Relaxed structures from a DFT study of Ru(EtCp)2 adsorbed on Al-terminated RuAl(100) precovered with 1.2 (EtCp) per nm²

They can include metastable forms and reference structures, such as a clean host or a free molecule. Learned potentials proposed many of the starting structures, and made any amorphous part.

A slab (Al72C28H36Ru55), relaxed in rev-vdW-DF2 with the first 72 atoms held:
191
Lattice="12.6974 0 0 0 12.6974 0 0 0 32.5" pbc="T T F"
Al 0 0 6
Al 4.233 0 6
Al 8.465 0 6
Al 2.116 2.116 6
Al 6.349 2.116 6
Al 10.581 2.116 6
Al 0 4.233 6
Al 4.233 4.233 6
Al 8.465 4.233 6
Al 2.116 6.349 6
Al 6.349 6.349 6
Al 10.581 6.349 6
Al 0 8.465 6
Al 4.233 8.465 6
Al 8.465 8.465 6
Al 2.116 10.581 6
Al 6.349 10.581 6
Al 10.581 10.581 6
Ru 2.116 0 7.496
Ru 6.349 0 7.496
Ru 10.581 0 7.496
Ru 0 2.116 7.496
Ru 4.233 2.116 7.496
Ru 8.465 2.116 7.496
Ru 2.116 4.233 7.496
Ru 6.349 4.233 7.496
Ru 10.581 4.233 7.496
Ru 0 6.349 7.496
Ru 4.233 6.349 7.496
Ru 8.465 6.349 7.496
Ru 2.116 8.465 7.496
Ru 6.349 8.465 7.496
Ru 10.581 8.465 7.496
Ru 0 10.581 7.496
Ru 4.233 10.581 7.496
Ru 8.465 10.581 7.496
Al 0 0 8.993
Al 4.233 0 8.993
Al 8.465 0 8.993
Al 2.116 2.116 8.993
Al 6.349 2.116 8.993
Al 10.581 2.116 8.993
Al 0 4.233 8.993
Al 4.233 4.233 8.993
Al 8.465 4.233 8.993
Al 2.116 6.349 8.993
Al 6.349 6.349 8.993
Al 10.581 6.349 8.993
Al 0 8.465 8.993
Al 4.233 8.465 8.993
Al 8.465 8.465 8.993
Al 2.116 10.581 8.993
Al 6.349 10.581 8.993
Al 10.581 10.581 8.993
Ru 2.116 0 10.489
Ru 6.349 0 10.489
Ru 10.581 0 10.489
Ru 0 2.116 10.489
Ru 4.233 2.116 10.489
Ru 8.465 2.116 10.489
Ru 2.116 4.233 10.489
Ru 6.349 4.233 10.489
Ru 10.581 4.233 10.489
Ru 0 6.349 10.489
Ru 4.233 6.349 10.489
Ru 8.465 6.349 10.489
Ru 2.116 8.465 10.489
Ru 6.349 8.465 10.489
Ru 10.581 8.465 10.489
Ru 0 10.581 10.489
Ru 4.233 10.581 10.489
Ru 8.465 10.581 10.489
Al 8.47 0.001 11.977
Al 2.114 2.136 11.967
Al 6.35 2.116 11.96
Al 10.578 2.092 11.973
Al 0.027 4.237 11.962
Al 4.234 4.239 11.969
Al 8.449 4.229 11.964
Al 2.111 6.344 11.974
Al 6.347 6.345 11.957
Al 10.583 6.373 11.963
Al -0.001 8.468 11.971
Al 4.226 8.468 11.959
Al 8.472 8.461 11.957
Al 2.115 10.56 11.96
Al 6.347 10.587 11.954
Al 10.59 10.586 11.978
Al 4.247 12.696 11.963
Al 12.67 12.692 11.971
Ru 2.109 0.001 13.411
Ru 10.583 4.238 13.403
Ru 6.319 0.001 13.535
Ru 0.002 2.112 13.487
Ru 4.21 2.101 13.494
Ru 8.479 2.132 13.513
Ru 6.383 4.238 13.534
Ru 8.484 6.321 13.518
Ru 12.666 6.324 13.543
Ru 4.237 6.352 13.542
Ru 10.581 8.436 13.547
Ru 2.118 8.482 13.539
Ru 6.348 8.466 13.504
Ru 0.025 10.612 13.55
Ru 4.218 10.607 13.53
Ru 8.465 10.582 13.52
Ru 10.608 0.034 13.58
Ru 2.104 4.204 13.558
Al 8.463 0.015 14.79
Al 6.34 2.118 14.75
Al 4.244 4.199 14.761
Al 2.095 6.341 14.757
Al 6.379 6.35 14.774
Al 8.465 8.445 14.761
Al 4.235 8.491 14.773
Al 12.695 8.467 14.764
Al 6.341 10.588 14.762
Al 10.589 10.586 14.766
Al 12.649 4.186 14.867
Al 2.13 10.644 14.888
Al 4.157 0.035 14.972
Al 0.061 0.059 14.984
Al 2.099 2.068 14.979
Al 10.591 2.185 14.96
Al 8.532 4.21 15.002
Al 10.555 6.272 14.986
C 2.115 1.183 16.827
C 9.455 4.21 16.839
C 3.32 0.173 16.874
C 10.48 3.019 16.865
C 10.345 5.485 16.949
C 0.847 0.282 16.951
H 8.22 1.023 17.182
C 11.788 3.654 17.201
H 0.186 6.769 17.166
H 12.36 10.328 17.214
C 2.698 11.57 17.247
H 1.833 4.825 17.419
C 11.676 5.023 17.352
C 1.326 11.663 17.385
C 8.364 12.668 17.435
H 12.675 3.083 17.492
H 7.42 8.502 17.512
H 6.257 11.863 17.524
H 4.107 0.476 17.589
H 0.036 0.696 17.575
H 10.214 2.234 17.598
H 9.934 6.304 17.562
H 3.276 10.699 17.565
H 2.176 1.888 17.679
H 8.759 4.149 17.697
H 1.647 8.828 17.711
C 7.323 11.691 17.671
H 10.601 12.532 17.701
H 5.236 9.655 17.808
C 9.626 12.057 17.779
C 0.02 5.951 17.897
C 0.422 10.619 17.969
C 7.941 10.474 18.128
C 9.358 10.71 18.187
C 1.355 5.319 18.282
H 6.458 1.972 18.414
C 7.272 9.157 18.397
C 1.121 9.375 18.511
H 10.103 9.975 18.489
H 2.053 6.082 18.661
C 5.777 9.258 18.683
H 12.271 6.449 18.779
H 12.543 11.107 18.779
H 6.199 3.662 18.908
H 5.352 8.269 18.91
H 0.394 8.686 18.964
H 1.227 4.557 19.066
H 7.793 8.656 19.23
C 6.339 2.637 19.283
H 1.862 9.64 19.28
H 5.58 9.927 19.535
Ru 8.34 12.121 19.537
H 8.449 2.939 19.678
H 5.413 2.343 19.801
C 7.557 2.561 20.206
C 7.863 1.19 20.738
H 5.852 0.183 20.876
C 6.927 0.14 21.036
H 10.096 1.263 20.992
C 9.168 0.703 21.097
H 7.401 3.24 21.065
C 7.648 11.718 21.569
C 9.038 12.068 21.608
H 7.215 10.775 21.897
H 9.847 11.437 21.968

A slab (Al72C28H36Ru55), relaxed in rev-vdW-DF2 with the first 72 atoms held:
191
Lattice="12.6974 0 0 0 12.6974 0 0 0 32.5" pbc="T T F"
Al 0 0 6
Al 4.233 0 6
Al 8.465 0 6
Al 2.116 2.116 6
Al 6.349 2.116 6
Al 10.581 2.116 6
Al 0 4.233 6
Al 4.233 4.233 6
Al 8.465 4.233 6
Al 2.116 6.349 6
Al 6.349 6.349 6
Al 10.581 6.349 6
Al 0 8.465 6
Al 4.233 8.465 6
Al 8.465 8.465 6
Al 2.116 10.581 6
Al 6.349 10.581 6
Al 10.581 10.581 6
Ru 2.116 0 7.496
Ru 6.349 0 7.496
Ru 10.581 0 7.496
Ru 0 2.116 7.496
Ru 4.233 2.116 7.496
Ru 8.465 2.116 7.496
Ru 2.116 4.233 7.496
Ru 6.349 4.233 7.496
Ru 10.581 4.233 7.496
Ru 0 6.349 7.496
Ru 4.233 6.349 7.496
Ru 8.465 6.349 7.496
Ru 2.116 8.465 7.496
Ru 6.349 8.465 7.496
Ru 10.581 8.465 7.496
Ru 0 10.581 7.496
Ru 4.233 10.581 7.496
Ru 8.465 10.581 7.496
Al 0 0 8.993
Al 4.233 0 8.993
Al 8.465 0 8.993
Al 2.116 2.116 8.993
Al 6.349 2.116 8.993
Al 10.581 2.116 8.993
Al 0 4.233 8.993
Al 4.233 4.233 8.993
Al 8.465 4.233 8.993
Al 2.116 6.349 8.993
Al 6.349 6.349 8.993
Al 10.581 6.349 8.993
Al 0 8.465 8.993
Al 4.233 8.465 8.993
Al 8.465 8.465 8.993
Al 2.116 10.581 8.993
Al 6.349 10.581 8.993
Al 10.581 10.581 8.993
Ru 2.116 0 10.489
Ru 6.349 0 10.489
Ru 10.581 0 10.489
Ru 0 2.116 10.489
Ru 4.233 2.116 10.489
Ru 8.465 2.116 10.489
Ru 2.116 4.233 10.489
Ru 6.349 4.233 10.489
Ru 10.581 4.233 10.489
Ru 0 6.349 10.489
Ru 4.233 6.349 10.489
Ru 8.465 6.349 10.489
Ru 2.116 8.465 10.489
Ru 6.349 8.465 10.489
Ru 10.581 8.465 10.489
Ru 0 10.581 10.489
Ru 4.233 10.581 10.489
Ru 8.465 10.581 10.489
Al 8.457 0.003 11.977
Al 2.115 2.141 11.968
Al 6.353 2.101 11.97
Al 10.575 2.114 11.964
Al 0.008 4.235 11.967
Al 4.215 4.237 11.963
Al 8.473 4.227 11.953
Al 2.118 6.339 11.972
Al 10.584 6.347 11.953
Al 6.347 6.359 11.951
Al 0.004 8.471 11.961
Al 4.232 8.463 11.964
Al 8.462 8.465 11.952
Al 2.115 10.557 11.959
Al 6.348 10.594 11.968
Al 10.589 10.586 11.96
Al 4.258 12.693 11.97
Al 12.673 12.693 11.964
Ru 2.11 0.001 13.404
Ru 10.604 -0.001 13.544
Ru 0.022 2.098 13.502
Ru 4.218 2.103 13.485
Ru 8.447 2.113 13.542
Ru 6.34 4.225 13.459
Ru 10.569 4.238 13.532
Ru 4.238 6.334 13.54
Ru 8.467 6.349 13.53
Ru 12.695 6.346 13.535
Ru 2.117 8.477 13.541
Ru 6.352 8.457 13.537
Ru 10.581 8.465 13.515
Ru 0.022 10.608 13.549
Ru 4.22 10.601 13.518
Ru 8.466 10.583 13.519
Ru 6.318 0.038 13.59
Ru 2.139 4.2 13.582
Al 10.597 2.114 14.757
Al 0.004 4.198 14.767
Al 8.416 4.224 14.782
Al 2.121 6.342 14.769
Al 6.352 6.301 14.779
Al 10.579 6.353 14.786
Al -0.001 8.482 14.765
Al 4.233 8.481 14.766
Al 8.469 8.473 14.777
Al 6.335 10.6 14.762
Al 10.589 10.586 14.771
Al 8.466 12.691 14.8
Al 6.304 2.183 14.922
Al 4.285 4.182 14.853
Al 2.135 10.641 14.874
Al 0.066 0.032 14.977
Al 4.157 0.03 14.965
Al 2.128 2.051 14.989
C 2.11 1.142 16.833
C 3.312 0.124 16.864
C 0.837 0.24 16.941
C 6.128 2.633 17.127
H 12.3 10.347 17.185
C 2.681 11.518 17.218
H 8.391 0.986 17.261
H 3.91 2.956 17.338
C 4.905 3.399 17.288
H 4.269 6.609 17.255
H 6.16 1.566 17.369
C 7.201 3.542 17.428
H 2.407 4.889 17.423
C 1.312 11.614 17.364
H 8.258 3.276 17.499
H 1.577 8.768 17.486
H 3.253 10.638 17.523
C 8.474 12.628 17.517
H 4.087 0.406 17.599
H 0.031 0.659 17.569
C 5.235 4.722 17.633
H 7.246 8.532 17.616
H 6.323 11.951 17.634
H 2.155 1.817 17.71
C 6.664 4.809 17.676
H 10.701 12.344 17.718
C 7.379 11.723 17.772
C 9.7 11.932 17.816
H 7.234 5.706 17.924
H 5.167 9.839 17.922
C 0.404 10.559 17.923
C 4.29 5.819 18.034
C 7.924 10.464 18.208
C 9.355 10.604 18.229
C 2.861 5.355 18.314
C 1.074 9.252 18.341
C 7.165 9.202 18.498
H 10.057 9.82 18.509
H 2.225 6.204 18.608
H 0.333 8.541 18.737
C 5.687 9.432 18.804
H 12.578 11.005 18.792
H 4.703 6.306 18.935
H 2.837 4.609 19.123
H 5.187 8.493 19.075
H 1.832 9.421 19.122
H 7.656 8.672 19.331
H 5.56 10.147 19.631
Ru 8.481 12.061 19.62
H 5.056 12.661 19.616
H 6.356 2.139 19.967
H 4.048 1.292 20.231
C 4.89 0.628 20.477
H 9.022 2.072 20.594
C 6.146 1.437 20.791
C 8.729 1.083 20.941
C 7.375 0.612 21.05
H 4.584 0.003 21.33
C 9.617 0.041 21.363
H 10.702 0.097 21.394
C 7.441 11.959 21.542
H 5.959 2.064 21.683
H 6.59 11.313 21.743
C 8.818 11.607 21.732
H 9.189 10.654 22.099

A slab (Al72C28H36Ru55), relaxed in rev-vdW-DF2 with the first 72 atoms held:
191
Lattice="12.6974 0 0 0 12.6974 0 0 0 32.5" pbc="T T F"
Al 0 0 6
Al 4.233 0 6
Al 8.465 0 6
Al 2.116 2.116 6
Al 6.349 2.116 6
Al 10.581 2.116 6
Al 0 4.233 6
Al 4.233 4.233 6
Al 8.465 4.233 6
Al 2.116 6.349 6
Al 6.349 6.349 6
Al 10.581 6.349 6
Al 0 8.465 6
Al 4.233 8.465 6
Al 8.465 8.465 6
Al 2.116 10.581 6
Al 6.349 10.581 6
Al 10.581 10.581 6
Ru 2.116 0 7.496
Ru 6.349 0 7.496
Ru 10.581 0 7.496
Ru 0 2.116 7.496
Ru 4.233 2.116 7.496
Ru 8.465 2.116 7.496
Ru 2.116 4.233 7.496
Ru 6.349 4.233 7.496
Ru 10.581 4.233 7.496
Ru 0 6.349 7.496
Ru 4.233 6.349 7.496
Ru 8.465 6.349 7.496
Ru 2.116 8.465 7.496
Ru 6.349 8.465 7.496
Ru 10.581 8.465 7.496
Ru 0 10.581 7.496
Ru 4.233 10.581 7.496
Ru 8.465 10.581 7.496
Al 0 0 8.993
Al 4.233 0 8.993
Al 8.465 0 8.993
Al 2.116 2.116 8.993
Al 6.349 2.116 8.993
Al 10.581 2.116 8.993
Al 0 4.233 8.993
Al 4.233 4.233 8.993
Al 8.465 4.233 8.993
Al 2.116 6.349 8.993
Al 6.349 6.349 8.993
Al 10.581 6.349 8.993
Al 0 8.465 8.993
Al 4.233 8.465 8.993
Al 8.465 8.465 8.993
Al 2.116 10.581 8.993
Al 6.349 10.581 8.993
Al 10.581 10.581 8.993
Ru 2.116 0 10.489
Ru 6.349 0 10.489
Ru 10.581 0 10.489
Ru 0 2.116 10.489
Ru 4.233 2.116 10.489
Ru 8.465 2.116 10.489
Ru 2.116 4.233 10.489
Ru 6.349 4.233 10.489
Ru 10.581 4.233 10.489
Ru 0 6.349 10.489
Ru 4.233 6.349 10.489
Ru 8.465 6.349 10.489
Ru 2.116 8.465 10.489
Ru 6.349 8.465 10.489
Ru 10.581 8.465 10.489
Ru 0 10.581 10.489
Ru 4.233 10.581 10.489
Ru 8.465 10.581 10.489
Al 12.689 0.023 11.966
Al 2.109 2.12 11.965
Al 6.346 2.117 11.959
Al 10.585 2.092 11.973
Al 0.027 4.233 11.976
Al 4.237 4.232 11.966
Al 8.448 4.232 11.96
Al 2.105 6.348 11.968
Al 6.349 6.342 11.954
Al 10.59 6.371 11.966
Al 0 8.44 11.977
Al 4.233 8.468 11.956
Al 8.474 8.469 11.964
Al 2.133 10.58 11.961
Al 6.344 10.584 11.965
Al 10.553 10.58 11.976
Al 4.234 12.694 11.959
Al 8.474 12.694 11.967
Ru 10.586 4.24 13.408
Ru 12.694 10.59 13.407
Ru 4.234 2.115 13.527
Ru 8.48 2.143 13.497
Ru 12.671 2.096 13.541
Ru 2.107 4.231 13.549
Ru 8.489 6.323 13.498
Ru 4.236 6.351 13.52
Ru 10.606 8.445 13.543
Ru 2.112 8.496 13.508
Ru 6.344 8.465 13.508
Ru 4.201 10.579 13.549
Ru 8.471 10.58 13.55
Ru 2.094 12.672 13.497
Ru 6.344 12.693 13.53
Ru 10.608 0.007 13.56
Ru 6.381 4.231 13.554
Ru 12.667 6.356 13.563
Al 8.486 0.033 14.755
Al 2.088 2.083 14.759
Al 6.381 2.113 14.776
Al 4.243 4.237 14.771
Al 2.097 6.384 14.752
Al 6.38 6.36 14.753
Al 8.481 8.431 14.757
Al 4.22 8.463 14.794
Al 6.336 10.566 14.777
Al 4.197 12.694 14.771
Al 12.645 4.212 14.864
Al 10.63 10.56 14.859
Al 10.564 2.181 14.964
Al 8.536 4.236 14.991
Al 10.567 6.295 14.993
Al 0.024 8.534 14.96
Al 2.051 10.589 14.995
Al 0.009 12.644 14.984
C 9.441 4.255 16.834
C 1.146 10.614 16.838
C 10.413 3.031 16.87
C 10.376 5.498 16.947
C 0.18 9.385 16.863
C 0.199 11.851 16.936
H 10.228 0.239 17.122
H 0.371 6.578 17.118
C 11.728 3.602 17.246
H 6.967 5.716 17.164
C 11.562 9.945 17.25
C 11.69 4.976 17.366
C 11.589 11.32 17.362
H 12.585 2.988 17.537
H 0.514 8.59 17.547
H 10.709 9.323 17.54
H 3.715 9.856 17.497
H 8.769 10.916 17.535
H 10.084 2.246 17.569
H 1.829 4.572 17.616
H 9.995 6.317 17.584
H 0.575 12.675 17.567
H 8.746 4.207 17.692
H 3.806 7.145 17.692
C 4.606 9.256 17.669
H 1.812 10.591 17.722
C 4.658 7.818 17.776
H 4.694 4.917 17.881
C 0.082 5.852 17.904
C 5.943 9.755 17.857
H 6.239 10.803 17.855
C 10.495 12.192 17.897
C 6.02 7.426 18.036
C 6.553 6.029 18.149
C 6.807 8.628 18.078
H 7.881 8.67 18.252
C 1.327 5.135 18.421
C 9.235 11.47 18.366
C 5.53 4.99 18.597
H 10.922 0.094 18.724
H 5.993 3.995 18.666
H 12.34 6.474 18.707
H 8.493 12.189 18.747
H 2.052 5.859 18.825
H 7.425 6.032 18.824
H 1.08 4.424 19.224
H 9.453 10.752 19.172
H 1.965 8.586 19.301
H 5.107 5.251 19.58
Ru 5.304 8.706 19.663
H 0.57 9.369 20.074
C 1.536 8.882 20.27
H 2.567 10.776 20.456
H 1.342 7.967 20.85
C 2.484 9.825 21.008
C 3.863 9.272 21.221
H 3.547 7.043 21.321
H 5.131 11.126 21.312
C 4.228 7.889 21.379
C 5.066 10.042 21.375
C 5.637 7.811 21.627
C 6.158 9.146 21.623
H 6.209 6.901 21.794
H 7.195 9.43 21.785
H 2.052 10.081 21.994

A slab (Al72C28H36Ru55), relaxed in rev-vdW-DF2 with the first 72 atoms held:
191
Lattice="12.6974 0 0 0 12.6974 0 0 0 32.5" pbc="T T F"
Al 0 0 6
Al 4.233 0 6
Al 8.465 0 6
Al 2.116 2.116 6
Al 6.349 2.116 6
Al 10.581 2.116 6
Al 0 4.233 6
Al 4.233 4.233 6
Al 8.465 4.233 6
Al 2.116 6.349 6
Al 6.349 6.349 6
Al 10.581 6.349 6
Al 0 8.465 6
Al 4.233 8.465 6
Al 8.465 8.465 6
Al 2.116 10.581 6
Al 6.349 10.581 6
Al 10.581 10.581 6
Ru 2.116 0 7.496
Ru 6.349 0 7.496
Ru 10.581 0 7.496
Ru 0 2.116 7.496
Ru 4.233 2.116 7.496
Ru 8.465 2.116 7.496
Ru 2.116 4.233 7.496
Ru 6.349 4.233 7.496
Ru 10.581 4.233 7.496
Ru 0 6.349 7.496
Ru 4.233 6.349 7.496
Ru 8.465 6.349 7.496
Ru 2.116 8.465 7.496
Ru 6.349 8.465 7.496
Ru 10.581 8.465 7.496
Ru 0 10.581 7.496
Ru 4.233 10.581 7.496
Ru 8.465 10.581 7.496
Al 0 0 8.993
Al 4.233 0 8.993
Al 8.465 0 8.993
Al 2.116 2.116 8.993
Al 6.349 2.116 8.993
Al 10.581 2.116 8.993
Al 0 4.233 8.993
Al 4.233 4.233 8.993
Al 8.465 4.233 8.993
Al 2.116 6.349 8.993
Al 6.349 6.349 8.993
Al 10.581 6.349 8.993
Al 0 8.465 8.993
Al 4.233 8.465 8.993
Al 8.465 8.465 8.993
Al 2.116 10.581 8.993
Al 6.349 10.581 8.993
Al 10.581 10.581 8.993
Ru 2.116 0 10.489
Ru 6.349 0 10.489
Ru 10.581 0 10.489
Ru 0 2.116 10.489
Ru 4.233 2.116 10.489
Ru 8.465 2.116 10.489
Ru 2.116 4.233 10.489
Ru 6.349 4.233 10.489
Ru 10.581 4.233 10.489
Ru 0 6.349 10.489
Ru 4.233 6.349 10.489
Ru 8.465 6.349 10.489
Ru 2.116 8.465 10.489
Ru 6.349 8.465 10.489
Ru 10.581 8.465 10.489
Ru 0 10.581 10.489
Ru 4.233 10.581 10.489
Ru 8.465 10.581 10.489
Al 8.47 0.001 11.976
Al 2.114 2.136 11.968
Al 6.35 2.116 11.96
Al 10.578 2.092 11.973
Al 0.027 4.236 11.962
Al 4.234 4.239 11.969
Al 8.449 4.228 11.964
Al 2.111 6.343 11.975
Al 6.347 6.345 11.957
Al 10.583 6.372 11.963
Al -0.001 8.467 11.971
Al 4.226 8.467 11.959
Al 8.472 8.46 11.957
Al 2.115 10.559 11.96
Al 6.347 10.587 11.953
Al 10.591 10.586 11.978
Al 4.247 12.695 11.963
Al 12.67 12.692 11.971
Ru 2.108 0 13.411
Ru 10.583 4.237 13.404
Ru 6.319 0 13.534
Ru 0.001 2.111 13.488
Ru 4.209 2.101 13.494
Ru 8.479 2.131 13.513
Ru 6.382 4.237 13.534
Ru 8.484 6.32 13.518
Ru 12.666 6.323 13.543
Ru 4.237 6.351 13.542
Ru 10.581 8.435 13.547
Ru 2.118 8.481 13.539
Ru 6.348 8.465 13.504
Ru 0.025 10.611 13.55
Ru 4.218 10.607 13.529
Ru 8.465 10.58 13.518
Ru 10.608 0.033 13.58
Ru 2.104 4.203 13.559
Al 8.462 0.013 14.787
Al 6.34 2.117 14.75
Al 4.244 4.198 14.761
Al 2.095 6.341 14.757
Al 6.379 6.349 14.774
Al 8.465 8.444 14.761
Al 4.235 8.49 14.772
Al 12.695 8.466 14.764
Al 6.341 10.587 14.76
Al 10.588 10.585 14.766
Al 12.648 4.185 14.867
Al 2.13 10.643 14.887
Al 4.158 0.034 14.971
Al 0.06 0.057 14.984
Al 2.098 2.066 14.98
Al 10.59 2.183 14.961
Al 8.531 4.209 15.003
Al 10.555 6.27 14.987
C 2.115 1.179 16.828
C 9.451 4.207 16.84
C 3.32 0.169 16.873
C 10.474 3.014 16.867
C 10.344 5.481 16.949
C 0.848 0.277 16.952
H 8.189 0.973 17.183
C 11.782 3.647 17.205
H 0.186 6.761 17.166
H 12.361 10.323 17.213
C 2.699 11.566 17.245
H 1.83 4.815 17.418
C 11.674 5.016 17.353
C 1.327 11.657 17.384
C 8.343 12.619 17.436
H 12.668 3.074 17.495
H 7.438 8.445 17.493
H 6.244 11.791 17.504
H 4.108 0.472 17.588
H 0.036 0.689 17.576
H 10.205 2.228 17.597
H 9.934 6.301 17.564
H 3.279 10.695 17.562
H 2.176 1.884 17.68
H 8.755 4.147 17.699
H 1.649 8.822 17.702
C 7.31 11.63 17.659
H 10.578 12.508 17.725
H 5.24 9.576 17.79
C 9.607 12.022 17.793
C 0.019 5.943 17.897
C 0.424 10.613 17.967
C 7.936 10.419 18.123
C 9.351 10.672 18.197
C 1.355 5.311 18.281
H 6.383 1.874 18.369
C 7.28 9.094 18.381
C 1.124 9.367 18.505
H 10.1 9.945 18.506
H 2.053 6.073 18.658
C 5.783 9.177 18.663
H 12.272 6.442 18.779
H 12.547 11.098 18.78
H 6.052 3.55 18.87
H 5.368 8.182 18.879
H 0.398 8.677 18.958
H 1.227 4.55 19.066
C 6.221 2.528 19.24
H 7.803 8.594 19.213
H 1.867 9.63 19.273
H 5.576 9.837 19.52
Ru 8.3 12.071 19.535
H 5.297 2.195 19.737
H 8.312 2.895 19.675
C 7.423 2.489 20.186
C 7.763 1.129 20.726
H 5.781 0.065 20.853
C 6.855 0.054 21.022
H 9.991 1.267 20.997
H 7.23 3.163 21.042
C 9.079 0.681 21.097
C 7.605 11.654 21.564
C 8.984 12.044 21.612
H 7.197 10.701 21.892
H 9.808 11.439 21.98

A slab (Al72C28H36Ru55), relaxed in rev-vdW-DF2 with the first 72 atoms held:
191
Lattice="12.6974 0 0 0 12.6974 0 0 0 32.5" pbc="T T F"
Al 0 0 6
Al 4.233 0 6
Al 8.465 0 6
Al 2.116 2.116 6
Al 6.349 2.116 6
Al 10.581 2.116 6
Al 0 4.233 6
Al 4.233 4.233 6
Al 8.465 4.233 6
Al 2.116 6.349 6
Al 6.349 6.349 6
Al 10.581 6.349 6
Al 0 8.465 6
Al 4.233 8.465 6
Al 8.465 8.465 6
Al 2.116 10.581 6
Al 6.349 10.581 6
Al 10.581 10.581 6
Ru 2.116 0 7.496
Ru 6.349 0 7.496
Ru 10.581 0 7.496
Ru 0 2.116 7.496
Ru 4.233 2.116 7.496
Ru 8.465 2.116 7.496
Ru 2.116 4.233 7.496
Ru 6.349 4.233 7.496
Ru 10.581 4.233 7.496
Ru 0 6.349 7.496
Ru 4.233 6.349 7.496
Ru 8.465 6.349 7.496
Ru 2.116 8.465 7.496
Ru 6.349 8.465 7.496
Ru 10.581 8.465 7.496
Ru 0 10.581 7.496
Ru 4.233 10.581 7.496
Ru 8.465 10.581 7.496
Al 0 0 8.993
Al 4.233 0 8.993
Al 8.465 0 8.993
Al 2.116 2.116 8.993
Al 6.349 2.116 8.993
Al 10.581 2.116 8.993
Al 0 4.233 8.993
Al 4.233 4.233 8.993
Al 8.465 4.233 8.993
Al 2.116 6.349 8.993
Al 6.349 6.349 8.993
Al 10.581 6.349 8.993
Al 0 8.465 8.993
Al 4.233 8.465 8.993
Al 8.465 8.465 8.993
Al 2.116 10.581 8.993
Al 6.349 10.581 8.993
Al 10.581 10.581 8.993
Ru 2.116 0 10.489
Ru 6.349 0 10.489
Ru 10.581 0 10.489
Ru 0 2.116 10.489
Ru 4.233 2.116 10.489
Ru 8.465 2.116 10.489
Ru 2.116 4.233 10.489
Ru 6.349 4.233 10.489
Ru 10.581 4.233 10.489
Ru 0 6.349 10.489
Ru 4.233 6.349 10.489
Ru 8.465 6.349 10.489
Ru 2.116 8.465 10.489
Ru 6.349 8.465 10.489
Ru 10.581 8.465 10.489
Ru 0 10.581 10.489
Ru 4.233 10.581 10.489
Ru 8.465 10.581 10.489
Al 4.243 0.001 11.962
Al 8.466 0.029 11.971
Al 2.134 2.115 11.96
Al 6.35 2.111 11.975
Al 10.551 2.116 11.966
Al 4.237 4.229 11.955
Al 8.472 4.233 11.978
Al 12.694 4.258 11.961
Al 2.111 6.349 11.958
Al 6.356 6.347 11.958
Al 10.581 6.343 11.968
Al 8.466 8.447 11.965
Al 0.002 8.47 11.973
Al 4.234 8.469 11.956
Al 2.105 10.579 11.971
Al 6.324 10.582 11.955
Al 10.6 10.578 11.969
Al 0.004 12.678 11.967
Ru 12.696 2.126 13.4
Ru 8.457 10.591 13.403
Ru 2.103 0.022 13.501
Ru 4.204 2.12 13.536
Ru 2.102 4.21 13.506
Ru 6.347 4.235 13.537
Ru 10.614 4.208 13.545
Ru 0.004 6.32 13.545
Ru 4.234 6.349 13.507
Ru 8.464 6.383 13.549
Ru 2.119 8.462 13.534
Ru 6.371 8.48 13.521
Ru 10.563 8.49 13.51
Ru 4.247 10.578 13.53
Ru 6.376 12.669 13.542
Ru 10.59 12.684 13.495
Ru 8.478 2.091 13.568
Ru 12.66 10.62 13.572
Al 4.224 0.001 14.752
Al 6.34 2.094 14.764
Al 4.204 4.232 14.77
Al 8.488 4.237 14.758
Al 2.118 6.322 14.772
Al 6.35 6.37 14.777
Al 10.585 6.363 14.761
Al 4.253 8.466 14.77
Al 12.675 8.47 14.755
Al 2.106 10.61 14.759
Al 10.635 2.069 14.868
Al 6.402 10.569 14.89
Al 0.001 0.078 14.961
Al 2.06 2.108 14.983
Al 0.032 4.161 14.981
Al 8.482 8.547 14.978
Al 10.507 10.599 14.992
Al 8.518 12.639 14.969
C 1.167 2.125 16.825
C 9.57 10.592 16.838
C 0.158 0.932 16.863
C 8.534 9.41 16.864
C 8.691 11.87 16.947
C 0.274 3.392 16.95
H 12.522 10.269 17.103
H 6.206 0.522 17.184
C 11.553 1.552 17.217
H 10.402 4.65 17.201
C 7.224 10.062 17.18
C 7.358 11.431 17.345
C 11.649 2.924 17.368
H 4.507 11.322 17.4
H 10.68 0.969 17.515
H 8.801 2.678 17.477
H 0.69 4.219 17.549
H 10.981 8.193 17.496
H 6.341 9.499 17.497
H 0.439 0.125 17.563
H 8.778 8.632 17.61
H 9.086 12.686 17.571
H 1.885 2.066 17.663
H 12.009 6.777 17.742
H 10.265 10.524 17.695
C 10.601 3.836 17.928
C 0.417 9.796 17.885
C 6.346 12.385 17.903
H 2.166 11.201 18.103
C 11.611 7.683 18.244
C 9.286 3.174 18.336
C 4.991 11.791 18.274
C 1.65 10.298 18.421
C 0.071 8.582 18.576
H 8.58 3.919 18.734
H 4.315 12.569 18.659
H 6.807 0.16 18.792
H 11.05 4.345 18.802
H 5.09 11.015 19.048
H 9.446 2.411 19.114
H 9.943 6.581 19.105
C 10.744 7.263 19.431
H 1.98 0.455 19.528
C 2.071 9.401 19.457
H 11.627 0.223 19.642
C 1.1 8.349 19.553
H 0.801 1.711 19.945
H 10.281 8.144 19.895
Ru 0.126 10.264 19.992
H 9.944 10.833 20.007
H 2.97 9.498 20.062
H 11.336 6.745 20.203
H 1.144 7.507 20.242
C 1.641 1.117 20.338
C 11.747 12.129 20.38
H 2.455 1.815 20.581
C 10.855 11.021 20.572
C 0.129 12.016 21.324
C 1.235 0.304 21.565
C 11.379 10.214 21.634
H 10.935 9.303 22.027
H 2.108 12.461 21.966
C 12.592 10.825 22.092
H 0.911 0.995 22.366
H 0.53 10.46 22.896
